Relaxed surfaces of CuAl (C2/m)

Miller indices refer to the conventional cell with roughly a = 12.1 Å, b = 4.1 Å, c = 6.9 Å, beta = 125.0°. A slab's termination, or an adsorbate's site, needn't be the most stable one. Unless it was free, the lattice is the bulk crystal's, which may come from another functional.

A (010) slab with H added as an adsorbate (Al25Cu25H), relaxed in r2SCAN with the first 30 atoms held:
51
Lattice="6.8589 0 0 -0.0144 9.823 0 0 0 22.2675" pbc="T T F"
Al 2.596 3.656 5.74
Al -0.007 4.911 5.73
Al 4.248 6.167 5.74
Cu 0 0 5.801
Cu 2.37 1.054 5.816
Cu 4.474 8.769 5.816
Al 4.827 1.499 5.85
Cu 0.246 2.517 5.86
Cu 6.598 7.306 5.86
Al 2.018 8.324 5.85
Al 3.429 0 7.84
Al 0.853 1.176 7.83
Al 5.558 3.395 7.778
Cu 3.422 4.911 7.805
Al 1.286 6.428 7.778
Al 5.992 8.647 7.83
Cu 3.328 2.397 7.88
Cu 1.151 3.851 7.888
Cu 5.693 5.972 7.888
Cu 3.516 7.426 7.88
Cu 0 0 9.884
Cu 2.324 1.064 9.884
Al 4.786 1.547 9.884
Cu 0.16 2.521 9.884
Al 2.632 3.72 9.884
Al -0.007 4.911 9.884
Al 4.212 6.103 9.884
Cu 6.685 7.302 9.884
Al 2.059 8.276 9.884
Cu 4.52 8.759 9.884
Al 3.429 0 11.928
Al 0.846 1.185 11.939
Cu 3.342 2.406 11.901
Cu 1.157 3.865 11.895
Cu 3.422 4.911 11.903
Cu 5.687 5.958 11.895
Cu 3.502 7.417 11.901
Al 5.999 8.638 11.939
Al 5.564 3.4 11.993
Al 1.28 6.423 11.993
Al 4.826 1.49 13.906
Cu 0.226 2.516 13.926
Cu 6.619 7.307 13.926
Al 2.018 8.332 13.906
Cu 0 0 13.969
Cu 2.371 1.036 13.964
Al 2.542 3.573 14.009
Al -0.007 4.911 14.023
Al 4.302 6.25 14.009
Cu 4.473 8.787 13.964
H 3.422 4.911 14.827

A (010) slab with H added as an adsorbate (Al25Cu25H), relaxed in r2SCAN with the first 30 atoms held:
51
Lattice="6.8589 0 0 -0.0144 9.823 0 0 0 22.2675" pbc="T T F"
Al 2.596 3.656 5.74
Al -0.007 4.911 5.73
Al 4.248 6.167 5.74
Cu 0 0 5.801
Cu 2.37 1.054 5.816
Cu 4.474 8.769 5.816
Al 4.827 1.499 5.85
Cu 0.246 2.517 5.86
Cu 6.598 7.306 5.86
Al 2.018 8.324 5.85
Al 3.429 0 7.84
Al 0.853 1.176 7.83
Al 5.558 3.395 7.778
Cu 3.422 4.911 7.805
Al 1.286 6.428 7.778
Al 5.992 8.647 7.83
Cu 3.328 2.397 7.88
Cu 1.151 3.851 7.888
Cu 5.693 5.972 7.888
Cu 3.516 7.426 7.88
Cu 0 0 9.884
Cu 2.324 1.064 9.884
Al 4.786 1.547 9.884
Cu 0.16 2.521 9.884
Al 2.632 3.72 9.884
Al -0.007 4.911 9.884
Al 4.212 6.103 9.884
Cu 6.685 7.302 9.884
Al 2.059 8.276 9.884
Cu 4.52 8.759 9.884
Al 0.842 1.183 11.896
Cu 3.317 2.389 11.901
Cu 1.153 3.832 11.9
Cu 3.438 4.913 11.942
Cu 5.71 5.968 11.891
Cu 3.533 7.425 11.883
Al 5.997 8.67 11.947
Al 3.386 9.815 11.933
Al 5.561 3.387 12.003
Al 1.301 6.408 11.976
Al 4.808 1.491 13.875
Cu 0.249 2.523 13.944
Cu 6.615 7.311 13.906
Al 2.043 8.263 13.895
Cu 0.023 0 14.003
Cu 2.366 1.067 13.981
Al 2.654 3.715 14.007
Al 0.018 4.929 14.049
Al 4.259 6.171 14.028
Cu 4.478 8.771 13.956
H 0.907 1.223 14.88

A (010) slab with H added as an adsorbate (Al25Cu25H), relaxed in r2SCAN with the first 30 atoms held:
51
Lattice="6.8589 0 0 -0.0144 9.823 0 0 0 22.2675" pbc="T T F"
Al 2.596 3.656 5.74
Al -0.007 4.911 5.73
Al 4.248 6.167 5.74
Cu 0 0 5.801
Cu 2.37 1.054 5.816
Cu 4.474 8.769 5.816
Al 4.827 1.499 5.85
Cu 0.246 2.517 5.86
Cu 6.598 7.306 5.86
Al 2.018 8.324 5.85
Al 3.429 0 7.84
Al 0.853 1.176 7.83
Al 5.558 3.395 7.778
Cu 3.422 4.911 7.805
Al 1.286 6.428 7.778
Al 5.992 8.647 7.83
Cu 3.328 2.397 7.88
Cu 1.151 3.851 7.888
Cu 5.693 5.972 7.888
Cu 3.516 7.426 7.88
Cu 0 0 9.884
Cu 2.324 1.064 9.884
Al 4.786 1.547 9.884
Cu 0.16 2.521 9.884
Al 2.632 3.72 9.884
Al -0.007 4.911 9.884
Al 4.212 6.103 9.884
Cu 6.685 7.302 9.884
Al 2.059 8.276 9.884
Cu 4.52 8.759 9.884
Al 0.847 1.189 11.923
Cu 3.337 2.396 11.91
Cu 1.158 3.841 11.895
Cu 3.432 4.92 11.939
Cu 5.69 5.97 11.886
Cu 3.508 7.424 11.894
Al 5.98 8.649 11.929
Al 3.394 9.819 11.928
Al 5.569 3.395 11.958
Al 1.28 6.428 11.974
Al 4.859 1.468 13.844
Cu 0.26 2.527 13.944
Cu 6.6 7.312 13.908
Al 2.021 8.306 13.908
Cu -0.012 9.801 13.941
Cu 2.375 1.061 13.964
Al 2.617 3.71 13.986
Al 6.823 4.934 14.012
Al 4.24 6.18 14.041
Cu 4.473 8.763 13.955
H 1.692 2.297 14.935

A (51-1) slab with H added as an adsorbate (Al25Cu25H), relaxed in r2SCAN with the first 27 atoms held:
51
Lattice="7.9724 0 0 -0.1629 8.5419 0 0 0 22.6931" pbc="T T F"
Al 5.912 0.069 5.929
Al 2.048 5.997 5.858
Cu 3.969 1.592 5.98
Al 5.696 5.718 5.971
Cu 2.006 0.045 6.145
Cu 3.741 4.224 6.094
Cu -0.021 4.503 6.084
Al 1.675 2.535 6.244
Al 6.005 2.942 6.208
Cu 7.754 7.022 6.23
Al 0.157 0.435 7.737
Al 3.614 8.533 7.908
Cu 7.842 2.883 8.016
Cu 1.847 4.439 7.96
Al 3.841 2.896 8.093
Cu 1.636 7.062 8.115
Cu 5.872 7.303 8.073
Al 3.948 5.767 8.174
Cu 5.838 1.32 8.306
Al 7.499 5.374 8.343
Al 6.107 3.312 9.803
Cu 7.731 7.342 9.908
Al 1.659 2.875 9.98
Cu 7.708 1.391 10.089
Cu 3.956 1.588 10.104
Al 1.764 5.76 10.097
Cu 5.75 5.76 10.097
Al 2.03 0.11 10.207
Cu 3.76 4.182 10.284
Al 5.389 8.215 10.374
Al 4.012 6.163 11.834
Cu 5.808 1.663 11.88
Al 7.564 5.737 12.024
Al 7.794 0.063 12.083
Cu 5.637 4.223 12.096
Cu 1.891 4.46 12.075
Cu 3.812 0.09 12.168
Al 7.897 2.972 12.241
Cu 1.673 7.08 12.247
Al 3.49 2.545 12.459
Al 1.998 0.479 13.925
Cu 3.784 4.524 13.875
Al 5.642 0.032 13.964
Cu 1.65 2.986 14.114
Cu 3.518 7.017 14.105
Cu 7.762 7.297 14.084
Cu 7.668 1.385 14.179
Al 5.725 2.907 14.229
Al 5.797 5.823 14.217
Al 1.481 5.502 14.379
H 1.073 4.052 15.252

A (51-1) slab with H added as an adsorbate (Al25Cu25H), relaxed in r2SCAN with the first 27 atoms held:
51
Lattice="7.9724 0 0 -0.1629 8.5419 0 0 0 22.6931" pbc="T T F"
Al 5.912 0.069 5.929
Al 2.048 5.997 5.858
Cu 3.969 1.592 5.98
Al 5.696 5.718 5.971
Cu 2.006 0.045 6.145
Cu 3.741 4.224 6.094
Cu -0.021 4.503 6.084
Al 1.675 2.535 6.244
Al 6.005 2.942 6.208
Cu 7.754 7.022 6.23
Al 0.157 0.435 7.737
Al 3.614 8.533 7.908
Cu 7.842 2.883 8.016
Cu 1.847 4.439 7.96
Al 3.841 2.896 8.093
Cu 1.636 7.062 8.115
Cu 5.872 7.303 8.073
Al 3.948 5.767 8.174
Cu 5.838 1.32 8.306
Al 7.499 5.374 8.343
Al 6.107 3.312 9.803
Cu 7.731 7.342 9.908
Al 1.659 2.875 9.98
Cu 7.708 1.391 10.089
Cu 3.956 1.588 10.104
Al 1.764 5.76 10.097
Cu 5.75 5.76 10.097
Al 2.034 0.108 10.201
Cu 3.765 4.182 10.292
Al 5.403 8.214 10.386
Al 4.011 6.154 11.845
Cu 5.82 1.668 11.863
Al 7.549 5.763 12.01
Al 7.831 0.109 12.11
Cu 5.632 4.224 12.114
Cu 1.884 4.453 12.092
Cu 3.846 0.104 12.18
Al 7.885 2.982 12.25
Cu 1.691 7.069 12.221
Al 3.548 2.554 12.443
Al 2.037 0.434 13.86
Al 5.689 0.048 13.977
Cu 3.762 4.517 13.951
Cu 1.704 2.971 14.057
Cu 3.573 7.031 14.104
Cu 7.768 7.295 14.079
Al 5.762 2.919 14.244
Al 5.827 5.807 14.216
Cu 7.719 1.402 14.259
Al 1.503 5.557 14.355
H 1.297 1.705 15.072

A (51-1) slab with H added as an adsorbate (Al25Cu25H), relaxed in r2SCAN with the first 27 atoms held:
51
Lattice="7.9724 0 0 -0.1629 8.5419 0 0 0 22.6931" pbc="T T F"
Al 5.912 0.069 5.929
Al 2.048 5.997 5.858
Cu 3.969 1.592 5.98
Al 5.696 5.718 5.971
Cu 2.006 0.045 6.145
Cu 3.741 4.224 6.094
Cu -0.021 4.503 6.084
Al 1.675 2.535 6.244
Al 6.005 2.942 6.208
Cu 7.754 7.022 6.23
Al 0.157 0.435 7.737
Al 3.614 8.533 7.908
Cu 7.842 2.883 8.016
Cu 1.847 4.439 7.96
Al 3.841 2.896 8.093
Cu 1.636 7.062 8.115
Cu 5.872 7.303 8.073
Al 3.948 5.767 8.174
Cu 5.838 1.32 8.306
Al 7.499 5.374 8.343
Al 6.107 3.312 9.803
Cu 7.731 7.342 9.908
Al 1.659 2.875 9.98
Cu 7.708 1.391 10.089
Cu 3.956 1.588 10.104
Al 1.764 5.76 10.097
Cu 5.75 5.76 10.097
Al 2.032 0.104 10.21
Cu 3.768 4.191 10.295
Al 5.396 8.219 10.37
Cu 5.822 1.634 11.922
Al 4.032 6.157 11.91
Al 7.586 5.73 11.986
Cu 3.823 0.085 12.123
Al 7.815 0.057 12.074
Cu 5.642 4.203 12.1
Cu 1.893 4.444 12.067
Al 7.891 2.971 12.262
Cu 1.707 7.078 12.272
Al 3.542 2.531 12.464
Al 1.994 0.47 13.889
Al 5.659 0.017 14.033
Cu 1.684 2.939 14.04
Cu 3.763 4.514 13.958
Cu 7.754 7.294 14.082
Cu 7.684 1.371 14.184
Al 5.893 5.722 14.178
Cu 3.556 7.065 14.191
Al 5.77 2.909 14.252
Al 1.486 5.519 14.327
H 4.205 8.155 15.214

A (31-3) slab with H added as an adsorbate (Al25Cu25H), relaxed in r2SCAN with the first 27 atoms held:
51
Lattice="8.5435 0 0 -2.9023 8.0416 0 0 0 22.6902" pbc="T T F"
Al 5.672 1.953 5.943
Al 2.76 2.092 5.946
Al 2.544 5.744 5.886
Cu 6.99 3.945 6.107
Cu 4.419 4.117 6.118
Cu 4.051 7.824 6.141
Cu 0.012 5.911 6.24
Al -0.017 1.841 6.253
Cu 1.523 7.965 6.312
Al 6.081 6.196 6.39
Al -0.444 7.789 7.754
Al -0.015 4.101 7.927
Al 2.806 3.994 8.042
Cu 4.132 5.999 7.998
Cu 4.091 1.805 8.102
Cu 5.643 8.024 8.071
Cu 1.556 6.194 8.215
Cu 1.507 2.004 8.292
Al 5.649 3.831 8.275
Al 6.062 0.256 8.389
Al -0.456 1.749 9.772
Al 5.596 6.205 9.887
Cu 4.128 0.02 9.988
Cu 1.534 0.194 10.11
Cu 5.644 2.034 10.095
Cu 1.211 3.874 10.08
Al -0.079 6.055 10.095
Cu -1.378 4.051 10.205
Al 2.797 5.904 10.304
Al 3.202 2.329 10.403
Al 5.225 3.826 11.781
Al 5.657 0.23 11.906
Cu 1.242 2.061 11.89
Cu -1.714 5.917 11.975
Al 8.49 0.076 12.15
Cu 7.187 2.27 12.066
Cu 2.734 4.088 12.14
Cu 4.258 6.121 12.193
Al -0.153 8 12.266
Al 0.281 4.323 12.424
Al 2.832 2.215 13.847
Al 2.306 5.932 13.783
Cu 6.871 4.138 13.87
Cu 4.357 4.294 14.031
Cu -0.165 6.197 13.956
Cu 4.3 0.128 14.072
Cu 3.968 7.993 14.081
Al -0.105 1.981 14.18
Al 5.622 2.118 14.272
Al 5.853 6.368 14.303
H 1.403 2.197 15.008

A (31-3) slab with H added as an adsorbate (Al25Cu25H), relaxed in r2SCAN with the first 27 atoms held:
51
Lattice="8.5435 0 0 -2.9023 8.0416 0 0 0 22.6902" pbc="T T F"
Al 5.672 1.953 5.943
Al 2.76 2.092 5.946
Al 2.544 5.744 5.886
Cu 6.99 3.945 6.107
Cu 4.419 4.117 6.118
Cu 4.051 7.824 6.141
Cu 0.012 5.911 6.24
Al -0.017 1.841 6.253
Cu 1.523 7.965 6.312
Al 6.081 6.196 6.39
Al -0.444 7.789 7.754
Al -0.015 4.101 7.927
Al 2.806 3.994 8.042
Cu 4.132 5.999 7.998
Cu 4.091 1.805 8.102
Cu 5.643 8.024 8.071
Cu 1.556 6.194 8.215
Cu 1.507 2.004 8.292
Al 5.649 3.831 8.275
Al 6.062 0.256 8.389
Al -0.456 1.749 9.772
Al 5.596 6.205 9.887
Cu 4.128 0.02 9.988
Cu 1.534 0.194 10.11
Cu 5.644 2.034 10.095
Cu 1.211 3.874 10.08
Al -0.079 6.055 10.095
Cu -1.387 4.056 10.212
Al 2.793 5.908 10.3
Al 3.2 2.321 10.417
Al 5.208 3.803 11.777
Al 5.653 0.239 11.901
Cu 1.235 2.08 11.902
Cu -1.706 5.927 11.978
Al 8.495 0.08 12.149
Cu 7.189 2.251 12.065
Cu 2.75 4.1 12.114
Cu 4.257 6.121 12.205
Al -0.129 7.998 12.238
Al 0.29 4.355 12.446
Cu 6.842 4.109 13.791
Al 2.29 5.928 13.789
Al 2.789 2.246 13.887
Cu 4.354 4.317 14.038
Cu -0.198 6.222 14.015
Cu 4.303 0.135 14.066
Cu 3.974 7.999 14.058
Al -0.028 2 14.212
Al 5.614 2.12 14.252
Al 5.866 6.38 14.329
H -1.208 6.839 15.167

A (31-3) slab with H added as an adsorbate (Al25Cu25H), relaxed in r2SCAN with the first 27 atoms held:
51
Lattice="8.5435 0 0 -2.9023 8.0416 0 0 0 22.6902" pbc="T T F"
Al 5.672 1.953 5.943
Al 2.76 2.092 5.946
Al 2.544 5.744 5.886
Cu 6.99 3.945 6.107
Cu 4.419 4.117 6.118
Cu 4.051 7.824 6.141
Cu 0.012 5.911 6.24
Al -0.017 1.841 6.253
Cu 1.523 7.965 6.312
Al 6.081 6.196 6.39
Al -0.444 7.789 7.754
Al -0.015 4.101 7.927
Al 2.806 3.994 8.042
Cu 4.132 5.999 7.998
Cu 4.091 1.805 8.102
Cu 5.643 8.024 8.071
Cu 1.556 6.194 8.215
Cu 1.507 2.004 8.292
Al 5.649 3.831 8.275
Al 6.062 0.256 8.389
Al -0.456 1.749 9.772
Al 5.596 6.205 9.887
Cu 4.128 0.02 9.988
Cu 1.534 0.194 10.11
Cu 5.644 2.034 10.095
Cu 1.211 3.874 10.08
Al -0.079 6.055 10.095
Cu -1.38 4.053 10.215
Al 2.79 5.917 10.299
Al 3.195 2.312 10.407
Al 5.229 3.813 11.791
Al 5.605 0.236 11.944
Cu 1.225 2.071 11.898
Cu -1.696 5.936 11.993
Cu 7.181 2.253 12.095
Cu 2.748 4.077 12.095
Al 8.483 0.078 12.163
Cu 4.274 6.109 12.164
Al -0.12 8.017 12.216
Al 0.283 4.338 12.457
Al 2.315 5.931 13.687
Al 2.746 2.237 13.913
Cu 6.849 4.13 13.874
Cu 4.324 4.28 14.028
Cu -0.2 6.219 14.019
Cu 4.234 0.109 14.146
Cu 3.956 7.985 14.074
Al -0.034 1.995 14.243
Al 5.594 2.101 14.252
Al 5.813 6.344 14.31
H 0.202 7.368 15.092

A (31-3) slab with H added as an adsorbate (Al25Cu25H), relaxed in r2SCAN with the first 27 atoms held:
51
Lattice="8.5435 0 0 -2.9023 8.0416 0 0 0 22.6902" pbc="T T F"
Al 5.672 1.953 5.943
Al 2.76 2.092 5.946
Al 2.544 5.744 5.886
Cu 6.99 3.945 6.107
Cu 4.419 4.117 6.118
Cu 4.051 7.824 6.141
Cu 0.012 5.911 6.24
Al -0.017 1.841 6.253
Cu 1.523 7.965 6.312
Al 6.081 6.196 6.39
Al -0.444 7.789 7.754
Al -0.015 4.101 7.927
Al 2.806 3.994 8.042
Cu 4.132 5.999 7.998
Cu 4.091 1.805 8.102
Cu 5.643 8.024 8.071
Cu 1.556 6.194 8.215
Cu 1.507 2.004 8.292
Al 5.649 3.831 8.275
Al 6.062 0.256 8.389
Al -0.456 1.749 9.772
Al 5.596 6.205 9.887
Cu 4.128 0.02 9.988
Cu 1.534 0.194 10.11
Cu 5.644 2.034 10.095
Cu 1.211 3.874 10.08
Al -0.079 6.055 10.095
Cu -1.392 4.05 10.206
Al 2.801 5.918 10.29
Al 3.199 2.317 10.406
Al 5.216 3.802 11.836
Al 5.654 0.24 11.904
Cu 1.265 2.074 11.942
Cu 2.747 4.101 12.046
Cu -1.706 5.916 11.963
Al 8.482 0.072 12.125
Cu 7.212 2.267 12.072
Cu 4.255 6.099 12.208
Al -0.148 8.007 12.264
Al 0.292 4.32 12.44
Al 2.282 5.932 13.747
Cu 6.837 4.154 13.862
Cu -0.172 6.201 13.942
Al 2.771 2.279 13.999
Cu 4.287 0.155 14.087
Cu 4.287 4.306 14.115
Cu 3.969 7.974 14.057
Al -0.03 1.957 14.219
Al 5.653 2.101 14.219
Al 5.859 6.384 14.289
H 3.045 3.799 15.031
